Relaxed structures: P-1 HfZrO4(101) [baddeleyite (-101)] on Pm-3m KZnF3(110)

2 cells of HfZrO4(101) on 3 of KZnF3(110), with [10-1] along [1-11]; the film is strained by +3.7% and −4.9% in the plane and +1.3% along its normal. The learned potential PET-MAD placed the film on the substrate, for up to three pairs of terminations. DFT then relaxed up to 6 Å on each side of the interface, with the rest of the substrate held and the rest of the film rigid, and the same atoms of each slab alone.

The interface (63 F, 20 Hf, 21 K, 80 O, 21 Zn and 20 Zr atoms), relaxed in r2SCAN+rVV10:
225
Lattice="4.0344 5.7055 0 -8.0688 5.7055 0 0 0 53.76" pbc="T T F"
F -6.051 4.292 6.834
F -2.017 4.292 6.834
F 2.018 4.292 6.834
K -4.035 5.515 7.91
K -0.001 5.515 7.91
K -4.035 11.221 7.91
F -0.003 2.564 7.992
F -4.037 8.27 7.992
F -0.003 8.27 7.992
Zn -2.019 2.871 8.05
Zn 2.015 2.871 8.05
Zn -2.019 8.576 8.05
F -6.052 6.984 9.244
F -2.017 6.984 9.244
F 2.017 6.984 9.244
F -2.02 4.135 9.592
F 2.014 4.135 9.592
F -2.02 9.84 9.592
F 0 0.022 10.839
Zn -6.052 5.703 10.835
F -4.034 5.727 10.839
Zn -2.018 5.703 10.835
F 0 5.727 10.839
Zn 2.017 5.703 10.835
K 0 2.811 10.866
K -4.035 8.517 10.866
K 0 8.517 10.866
F -2.017 1.426 12.271
F -6.052 4.279 12.271
F -2.017 4.279 12.271
F 2.017 4.279 12.271
F -6.052 7.132 12.271
F -2.017 7.132 12.271
K 0 0 13.697
F -4.034 2.853 13.697
Zn -2.017 2.853 13.697
F 0 2.853 13.697
Zn 2.017 2.853 13.697
K -4.034 5.705 13.697
K 0 5.706 13.697
F -4.034 8.558 13.697
Zn -2.017 8.558 13.697
F -2.017 1.426 15.123
F -6.052 4.279 15.123
F -2.017 4.279 15.123
F 2.017 4.279 15.123
F -6.052 7.132 15.123
F -2.017 7.132 15.123
F 0 0 16.55
K -4.034 2.853 16.55
K 0 2.853 16.55
Zn -6.052 5.705 16.55
F -4.034 5.705 16.55
Zn -2.017 5.706 16.55
F 0 5.706 16.55
Zn 2.017 5.706 16.55
K -4.034 8.558 16.55
F -2.017 1.426 17.976
F -6.052 4.279 17.976
F -2.017 4.279 17.976
F 2.017 4.279 17.976
F -6.052 7.132 17.976
F -2.017 7.132 17.976
K 0 0 19.402
F -4.034 2.853 19.402
Zn -2.017 2.853 19.402
F 0 2.853 19.402
Zn 2.017 2.853 19.402
K -4.034 5.705 19.402
K 0 5.706 19.402
F -4.034 8.558 19.402
Zn -2.017 8.558 19.402
F -2.017 1.426 20.829
F -6.052 4.279 20.829
F -2.017 4.279 20.829
F 2.017 4.279 20.829
F -6.052 7.132 20.829
F -2.017 7.132 20.829
F -4.068 5.657 22.111
Zn -6.094 5.693 22.229
Zn -2.005 5.69 22.239
K -4.051 8.52 22.163
F -4.023 11.374 22.177
K -3.875 2.803 22.297
K -0.068 2.837 22.328
F 0.036 5.677 22.27
Zn 2.052 5.69 22.255
F -1.949 4.335 23.628
F 2.079 7.024 23.628
F -6.027 7.092 23.66
F -2.182 7.123 23.749
F -2.254 9.823 23.756
F 2.372 4.211 23.886
K -4.244 5.455 24.57
K 0.059 0.422 25.041
F -4.013 2.938 25.016
K -0.083 5.768 24.969
Zn -1.987 8.411 25.217
Zn -5.494 8.998 25.532
F 0.549 2.949 25.807
F -4.314 7.542 25.967
F -2.423 5.224 26.226
Zn -2.662 3.2 26.41
F 1.739 6.924 26.358
F -2.617 10.012 26.427
O -1.768 7.618 26.976
O 2.324 4.412 27.079
Hf -3.354 6.372 27.74
Hf 0.592 3.349 27.866
O -3.806 3.809 27.893
O 0.253 1.133 27.977
O -1.409 3.036 27.972
O -5.289 5.783 28.192
Hf 2.363 6.185 28.191
Hf -1.745 9.29 28.199
O 0.421 5.287 28.506
O -3.549 8.167 28.65
O -2.287 5.646 29.211
O 1.763 2.789 29.319
Zr -2.715 3.514 29.643
Zr -6.683 6.384 29.656
O 3.238 5.237 29.847
O -0.791 8.133 29.852
O 1.567 7.126 29.953
O -2.497 10.018 30.077
Zr -0.485 6.063 30.186
Zr -4.488 8.9 30.271
O -0.892 3.983 30.612
O -4.956 6.886 30.74
O 0.318 1.506 31.224
O -3.692 4.369 31.212
Hf 2.593 6.108 31.691
Hf -1.44 8.964 31.693
O 2.206 3.799 31.905
O -1.821 6.624 31.872
O 0.553 5.659 32.008
O -3.454 8.501 32.08
Hf 0.18 3.308 32.195
Hf -3.844 6.164 32.225
O -1.578 2.178 32.72
O -5.613 5.031 32.72
O 3.75 5.415 33.168
O -0.285 8.268 33.168
Zr -0.798 6.254 33.714
Zr -4.832 9.107 33.714
O 1.18 2.29 33.891
O -2.854 5.143 33.891
O -0.541 4.168 34.043
O -4.575 7.021 34.043
Zr -2.591 3.058 34.221
Zr -6.625 5.911 34.221
O 0.931 6.749 34.762
O -3.103 9.601 34.762
O 2.22 4.284 35.211
O -1.815 7.137 35.211
Hf 0.468 3.134 35.71
Hf -3.567 5.987 35.71
O 0.094 0.812 35.889
O -3.941 3.665 35.889
O -1.558 2.681 36.065
O -5.592 5.534 36.065
Hf 2.102 6.072 36.242
Hf -1.932 8.925 36.242
O 0.347 4.923 36.738
O -3.687 7.775 36.738
O 1.641 2.454 37.186
O -2.393 5.307 37.186
Zr -2.906 3.293 37.732
Zr -6.941 6.146 37.732
O 3.106 5.035 37.91
O -0.928 7.887 37.91
O 1.385 6.913 38.061
O -2.65 9.766 38.061
Zr -0.665 5.802 38.24
Zr -4.699 8.655 38.24
O -1.178 3.787 38.781
O -5.212 6.64 38.781
O 0.111 1.323 39.23
O -3.924 4.176 39.23
Hf 2.393 5.879 39.729
Hf -1.641 8.731 39.729
O 2.019 3.557 39.907
O -2.015 6.409 39.907
O 0.368 5.426 40.083
O -3.666 8.278 40.083
Hf -0.007 3.111 40.261
Hf -4.041 5.963 40.261
O -1.761 1.961 40.757
O -5.796 4.814 40.757
O 3.567 5.199 41.205
O -0.468 8.051 41.205
Zr -0.952 6.038 41.779
Zr -4.986 8.891 41.779
O 0.992 2.065 41.921
O -3.042 4.918 41.921
O -0.741 3.937 42.063
O -4.776 6.789 42.063
Zr -2.798 2.817 42.252
Zr -6.832 5.67 42.252
O 0.81 6.515 42.784
O -3.225 9.368 42.784
O 2.044 3.989 43.331
O -1.99 6.842 43.331
Hf 0.25 2.889 43.697
Hf -3.785 5.742 43.697
O -0.111 0.657 43.914
O -4.145 3.51 43.914
O -1.787 2.53 44.171
O -5.821 5.383 44.171
Hf 1.944 5.814 44.395
Hf -2.09 8.667 44.395
O 0.012 4.751 44.641
O -4.023 7.604 44.641
O 1.191 2.364 45.376
O -2.843 5.217 45.376
Zr -3.026 2.979 45.765
Zr -7.061 5.832 45.765
O 2.954 4.825 45.934
O -1.081 7.678 45.934
Zr -0.979 5.577 46.071
O 1.149 6.681 46.059
Zr -5.014 8.43 46.071
O -2.885 9.534 46.059
O -1.594 3.806 46.942
O -5.628 6.659 46.942

The strained slab of P-1 HfZrO4(101) [baddeleyite (-101)] alone (20 Hf, 80 O and 20 Zr atoms), relaxed in r2SCAN+rVV10:
120
Lattice="4.0344 5.7055 0 -8.0688 5.7055 0 0 0 33.6" pbc="T T F"
O 2.116 4.588 6.857
O -1.918 7.441 6.857
O 0.311 1.077 7.705
Hf 0.661 3.411 7.694
O -3.724 3.93 7.705
Hf -3.374 6.264 7.694
O -1.357 2.83 7.848
O -5.391 5.683 7.848
Hf 2.423 6.207 8.026
Hf -1.611 9.059 8.026
O 0.378 5.271 8.412
O -3.656 8.124 8.412
O 1.751 2.777 9.132
O -2.284 5.63 9.133
Zr -2.633 3.451 9.374
Zr -6.667 6.304 9.374
O 3.278 5.224 9.601
O -0.757 8.076 9.601
O 1.566 7.076 9.843
O -2.468 9.928 9.843
Zr -0.432 6.007 10.086
Zr -4.466 8.859 10.086
O -0.869 3.955 10.469
O -4.903 6.808 10.469
O 0.36 1.444 11.012
O -3.674 4.297 11.012
Hf 2.64 6.081 11.504
Hf -1.394 8.934 11.504
O 2.244 3.748 11.699
O -1.79 6.601 11.699
O 0.603 5.601 11.874
O -3.431 8.454 11.874
Hf 0.218 3.242 12.008
Hf -3.816 6.095 12.008
O -1.543 2.127 12.532
O -5.577 4.979 12.532
O 3.785 5.364 12.98
O -0.249 8.217 12.98
Zr -0.763 6.202 13.526
Zr -4.797 9.055 13.526
O 1.216 2.239 13.704
O -2.819 5.091 13.704
O -0.506 4.117 13.855
O -4.54 6.97 13.855
Zr -2.555 3.006 14.034
Zr -6.59 5.859 14.034
O 0.966 6.697 14.574
O -3.068 9.55 14.574
O 2.255 4.232 15.024
O -1.78 7.085 15.024
Hf 0.503 3.083 15.523
Hf -3.532 5.935 15.523
O 0.129 0.761 15.701
O -3.906 3.613 15.701
O -1.523 2.63 15.877
O -5.557 5.482 15.877
Hf 2.137 6.02 16.055
Hf -1.897 8.873 16.055
O 0.382 4.871 16.551
O -3.652 7.724 16.551
O 1.676 2.402 16.999
O -2.358 5.255 16.999
Zr -2.871 3.241 17.545
Zr -6.906 6.094 17.545
O 3.141 4.983 17.722
O -0.893 7.836 17.722
O 1.42 6.861 17.874
O -2.615 9.714 17.874
Zr -0.63 5.751 18.052
Zr -4.664 8.604 18.052
O -1.143 3.736 18.593
O -5.177 6.589 18.593
O 0.146 1.271 19.042
O -3.889 4.124 19.042
Hf 2.429 5.827 19.541
Hf -1.606 8.68 19.541
O 2.054 3.505 19.72
O -1.98 6.358 19.72
O 0.403 5.374 19.895
O -3.631 8.227 19.895
Hf 0.028 3.059 20.073
Hf -4.006 5.912 20.073
O -1.726 1.91 20.569
O -5.761 4.763 20.569
O 3.602 5.147 21.017
O -0.433 8 21.017
Zr -0.916 5.987 21.591
Zr -4.951 8.84 21.591
O 1.028 2.014 21.733
O -3.007 4.866 21.733
O -0.706 3.885 21.875
O -4.74 6.738 21.875
Zr -2.763 2.765 22.064
Zr -6.797 5.618 22.064
O 0.845 6.463 22.596
O -3.189 9.316 22.596
O 2.079 3.937 23.143
O -1.955 6.79 23.143
Hf 0.285 2.838 23.51
Hf -3.75 5.691 23.51
O -0.075 0.606 23.727
O -4.11 3.458 23.727
O -1.752 2.479 23.983
O -5.786 5.332 23.983
Hf 1.98 5.763 24.207
Hf -2.055 8.616 24.207
O 0.047 4.7 24.454
O -3.988 7.553 24.454
O 1.226 2.313 25.188
O -2.808 5.165 25.188
Zr -2.991 2.927 25.577
Zr -7.026 5.78 25.577
O 2.989 4.773 25.746
O -1.046 7.626 25.746
Zr -0.944 5.526 25.883
O 1.184 6.629 25.872
Zr -4.979 8.378 25.883
O -2.85 9.482 25.872
O -1.558 3.754 26.755
O -5.593 6.607 26.755

The interface (63 F, 20 Hf, 21 K, 80 O, 21 Zn and 20 Zr atoms), relaxed in r2SCAN+rVV10:
225
Lattice="4.0344 5.7055 0 -8.0688 5.7055 0 0 0 53.76" pbc="T T F"
F -6.051 4.292 6.791
F -2.017 4.292 6.791
F 2.018 4.292 6.791
K -4.035 5.515 7.868
K -0.001 5.515 7.868
K -4.035 11.221 7.868
F -0.003 2.564 7.95
Zn -2.019 2.871 8.008
Zn 2.015 2.871 8.008
F -4.037 8.27 7.95
F -0.003 8.27 7.95
Zn -2.019 8.576 8.008
F -6.052 6.984 9.202
F -2.017 6.984 9.202
F 2.017 6.984 9.202
F -2.02 4.135 9.55
F 2.014 4.135 9.55
F -2.02 9.84 9.55
F 0 0.022 10.797
K 0 2.811 10.824
Zn -6.052 5.703 10.793
F -4.034 5.727 10.797
Zn -2.018 5.703 10.793
F 0 5.727 10.797
Zn 2.017 5.703 10.793
K -4.035 8.517 10.824
K 0 8.517 10.824
F -2.017 1.426 12.229
F -6.052 4.279 12.229
F -2.017 4.279 12.229
F 2.017 4.279 12.229
F -6.052 7.132 12.229
F -2.017 7.132 12.229
K 0 0 13.655
F -4.034 2.853 13.655
Zn -2.017 2.853 13.655
F 0 2.853 13.655
Zn 2.017 2.853 13.655
K -4.034 5.705 13.655
K 0 5.706 13.655
F -4.034 8.558 13.655
Zn -2.017 8.558 13.655
F -2.017 1.426 15.081
F -6.052 4.279 15.081
F -2.017 4.279 15.081
F 2.017 4.279 15.081
F -6.052 7.132 15.081
F -2.017 7.132 15.081
F 0 0 16.508
K -4.034 2.853 16.508
K 0 2.853 16.508
Zn -6.052 5.705 16.508
F -4.034 5.705 16.508
Zn -2.017 5.706 16.508
F 0 5.706 16.508
Zn 2.017 5.706 16.508
K -4.034 8.558 16.508
F -2.017 1.426 17.934
F -6.052 4.279 17.934
F -2.017 4.279 17.934
F 2.017 4.279 17.934
F -6.052 7.132 17.934
F -2.017 7.132 17.934
K 0 0 19.36
F -4.034 2.853 19.36
Zn -2.017 2.853 19.36
F 0 2.853 19.36
Zn 2.017 2.853 19.36
K -4.034 5.705 19.36
K 0 5.706 19.36
F -4.034 8.558 19.36
Zn -2.017 8.558 19.36
F -2.017 1.426 20.787
F -6.052 4.279 20.787
F -2.017 4.279 20.787
F 2.017 4.279 20.787
F -6.052 7.132 20.787
F -2.017 7.132 20.787
K -4.035 8.557 22.099
K -0.045 2.854 22.173
F -8.055 5.696 22.18
Zn -6.035 5.673 22.219
F -0.014 5.664 22.167
Zn 1.998 5.744 22.211
F -4.027 5.781 22.224
K 0.024 8.524 22.214
Zn -2.002 5.685 22.254
F 2.008 4.237 23.505
F -1.931 9.832 23.582
F -2.164 4.231 23.657
F -1.808 7.07 23.727
F 1.932 7.142 23.671
F -6.121 6.983 23.778
F -4.118 8.427 24.722
F -0.048 2.746 24.799
K -4.007 11.148 24.82
Zn 1.953 2.869 24.962
K -4.029 5.734 25.002
Zn -2.197 8.432 25.11
K 0.321 5.79 25.183
Zn -1.842 3.023 25.289
F -3.722 2.877 25.73
F -5.892 4.372 26.242
F -1.73 4.893 26.31
F -1.391 0.997 26.481
O 1.831 3.927 26.475
O -2.1 7.562 26.817
Zr -0.67 9.03 27.744
O -4.269 5.675 27.885
O -6.519 6.882 27.988
Zr -2.307 5.99 28.113
Zr -0.389 0.637 28.235
O -0.348 2.796 28.202
Zr 1.63 3.25 28.27
O -2.805 3.75 28.297
O -4.571 10.03 28.543
O -0.475 7.142 28.626
O -1.826 9.707 29.212
O 2.189 6.807 29.425
Hf -5.311 6.11 29.58
Hf -1.496 3.262 29.788
O -3.26 7.206 29.781
O 0.827 4.417 29.897
O -1.56 5.31 30.09
O -5.539 8.147 30.142
Hf -3.603 9.268 30.191
Hf 0.376 6.411 30.302
O -7.315 5.755 30.397
O -3.2 2.717 30.796
O -4.452 5.277 31.215
O -0.369 2.457 31.276
Zr 1.418 3.557 31.746
Zr -2.678 6.385 31.714
O -2.311 8.713 31.881
O 1.744 5.851 31.963
O -4.575 9.776 32.011
O -0.654 6.823 32.11
Zr -0.23 0.632 32.199
Zr -4.306 3.465 32.264
O -2.536 4.61 32.777
O -6.571 7.463 32.777
O 0.217 4.216 33.227
O -3.818 7.069 33.227
Hf 0.717 6.251 33.725
Hf -3.318 9.104 33.725
O -1.253 1.672 33.904
O -5.288 4.525 33.904
O -3.566 2.606 34.08
O -7.6 5.459 34.08
Hf -1.508 3.731 34.257
Hf -5.542 6.584 34.257
O -1.009 5.769 34.754
O -5.044 8.621 34.754
O 1.749 5.372 35.202
O -2.285 8.225 35.202
Zr -0.557 0.821 35.747
Zr -4.592 3.674 35.747
O -0.195 3.13 35.925
O -4.23 5.983 35.925
O -2.54 4.127 36.076
O -6.574 6.98 36.076
Zr 1.858 3.577 36.255
Zr -2.176 6.43 36.255
O -0.448 7.585 36.796
O -4.482 10.438 36.796
O -1.729 1.486 37.245
O -5.763 4.339 37.245
Hf -1.229 3.521 37.744
Hf -5.263 6.374 37.744
O 0.836 4.648 37.923
O -3.199 7.5 37.923
O -1.477 5.582 38.098
O -5.511 8.434 38.098
Hf 0.581 6.706 38.276
Hf -3.454 9.559 38.276
O -2.955 3.038 38.772
O -6.989 5.891 38.772
O -0.196 2.642 39.22
O -4.231 5.494 39.22
Zr 1.531 3.797 39.766
Zr -2.503 6.649 39.766
O 1.893 6.106 39.944
O -2.141 8.958 39.944
O -0.451 7.103 40.095
O -4.485 9.955 40.095
Zr -0.087 0.847 40.274
Zr -4.122 3.7 40.274
O -2.393 4.855 40.814
O -6.427 7.707 40.814
O 0.36 4.461 41.264
O -3.674 7.314 41.264
Hf 0.829 6.489 41.793
Hf -3.206 9.342 41.793
O -1.106 1.931 41.926
O -5.14 4.783 41.926
O -3.399 2.867 42.1
O -7.434 5.72 42.1
Hf -1.341 4.007 42.296
Hf -5.376 6.86 42.296
O -0.916 6.021 42.79
O -4.951 8.874 42.79
O 1.869 5.703 43.332
O -2.166 8.556 43.332
Zr -0.378 1.094 43.718
Zr -4.413 3.947 43.718
O -0.041 3.332 43.955
O -4.076 6.185 43.955
O -2.353 4.322 44.196
O -6.388 7.175 44.196
Zr 1.97 3.867 44.423
Zr -2.064 6.72 44.423
O -0.13 7.777 44.675
O -4.165 10.63 44.675
O -1.33 1.611 45.402
O -5.364 4.463 45.402
Hf -1.135 3.868 45.779
Hf -5.17 6.721 45.779
O 0.928 4.872 45.952
O -3.107 7.725 45.952
O -1.283 5.86 46.105
Hf 0.859 6.972 46.102
O -5.318 8.713 46.105
Hf -3.175 9.825 46.102
O -2.56 3.024 46.952
O -6.595 5.877 46.952

The strained slab of P-1 HfZrO4(101) [baddeleyite (-101)] alone (20 Hf, 80 O and 20 Zr atoms), relaxed in r2SCAN+rVV10:
120
Lattice="4.0344 5.7055 0 -8.0688 5.7055 0 0 0 33.6" pbc="T T F"
O 1.922 4.978 6.852
O -2.112 7.831 6.851
Zr -0.66 0.47 7.716
O -0.324 2.792 7.75
Zr -4.694 3.323 7.716
O -4.359 5.644 7.75
O -2.669 3.887 7.853
O -6.704 6.74 7.853
Zr 1.613 3.364 8.024
Zr -2.422 6.217 8.024
O -0.391 7.145 8.437
O -4.425 9.998 8.437
O 2.257 6.806 9.156
O -1.778 9.658 9.156
Hf -1.421 3.276 9.399
Hf -5.455 6.129 9.399
O 0.759 4.378 9.62
O -3.275 7.231 9.62
O -1.564 5.33 9.872
O -5.598 8.183 9.872
Hf 0.423 6.417 10.098
Hf -3.611 9.269 10.098
O -3.174 2.775 10.462
O -7.208 5.628 10.462
O -0.382 2.444 11.01
O -4.417 5.297 11.01
Zr 1.372 3.513 11.536
Zr -2.662 6.366 11.536
O 1.744 5.832 11.727
O -2.291 8.684 11.727
O -0.602 6.845 11.874
O -4.637 9.698 11.874
Zr -0.241 0.627 12.014
Zr -4.275 3.48 12.015
O -2.534 4.604 12.58
O -6.568 7.457 12.58
O 0.219 4.211 13.029
O -3.815 7.064 13.029
Hf 0.719 6.246 13.528
Hf -3.315 9.099 13.528
O -1.251 1.667 13.707
O -5.285 4.52 13.707
O -3.563 2.601 13.883
O -7.597 5.454 13.883
Hf -1.506 3.726 14.06
Hf -5.54 6.579 14.06
O -1.007 5.763 14.556
O -5.041 8.616 14.556
O 1.752 5.366 15.004
O -2.283 8.219 15.004
Zr -0.555 0.816 15.55
Zr -4.589 3.669 15.55
O -0.193 3.125 15.728
O -4.227 5.978 15.728
O -2.537 4.122 15.879
O -6.572 6.975 15.879
Zr 1.861 3.572 16.058
Zr -2.174 6.424 16.058
O -0.445 7.58 16.599
O -4.479 10.432 16.599
O -1.726 1.481 17.048
O -5.761 4.333 17.048
Hf -1.226 3.516 17.547
Hf -5.261 6.368 17.547
O 0.838 4.642 17.725
O -3.196 7.495 17.725
O -1.474 5.576 17.901
O -5.508 8.429 17.901
Hf 0.583 6.701 18.078
Hf -3.451 9.554 18.078
O -2.952 3.033 18.575
O -6.987 5.886 18.575
O -0.194 2.636 19.023
O -4.228 5.489 19.023
Zr 1.534 3.791 19.569
Zr -2.5 6.644 19.569
O 1.896 6.1 19.746
O -2.138 8.953 19.746
O -0.448 7.097 19.898
O -4.483 9.95 19.898
Zr -0.085 0.841 20.076
Zr -4.119 3.694 20.076
O -2.39 4.849 20.617
O -6.425 7.702 20.617
O 0.363 4.456 21.066
O -3.672 7.309 21.066
Hf 0.831 6.483 21.596
Hf -3.203 9.336 21.596
O -1.103 1.925 21.729
O -5.137 4.778 21.729
O -3.397 2.861 21.903
O -7.431 5.714 21.903
Hf -1.339 4.002 22.099
Hf -5.373 6.855 22.099
O -0.914 6.016 22.593
O -4.948 8.868 22.593
O 1.871 5.697 23.135
O -2.163 8.55 23.135
Zr -0.376 1.089 23.521
Zr -4.41 3.941 23.521
O -0.039 3.327 23.758
O -4.073 6.179 23.758
O -2.351 4.317 23.999
O -6.385 7.17 23.999
Zr 1.973 3.862 24.226
Zr -2.062 6.715 24.226
O -0.128 7.771 24.478
O -4.162 10.624 24.478
O -1.327 1.605 25.205
O -5.362 4.458 25.205
Hf -1.133 3.863 25.581
Hf -5.167 6.716 25.581
O 0.93 4.867 25.754
O -3.104 7.719 25.754
O -1.281 5.855 25.908
Hf 0.862 6.967 25.905
O -5.315 8.707 25.908
Hf -3.173 9.82 25.905
O -2.558 3.019 26.755
O -6.592 5.872 26.755
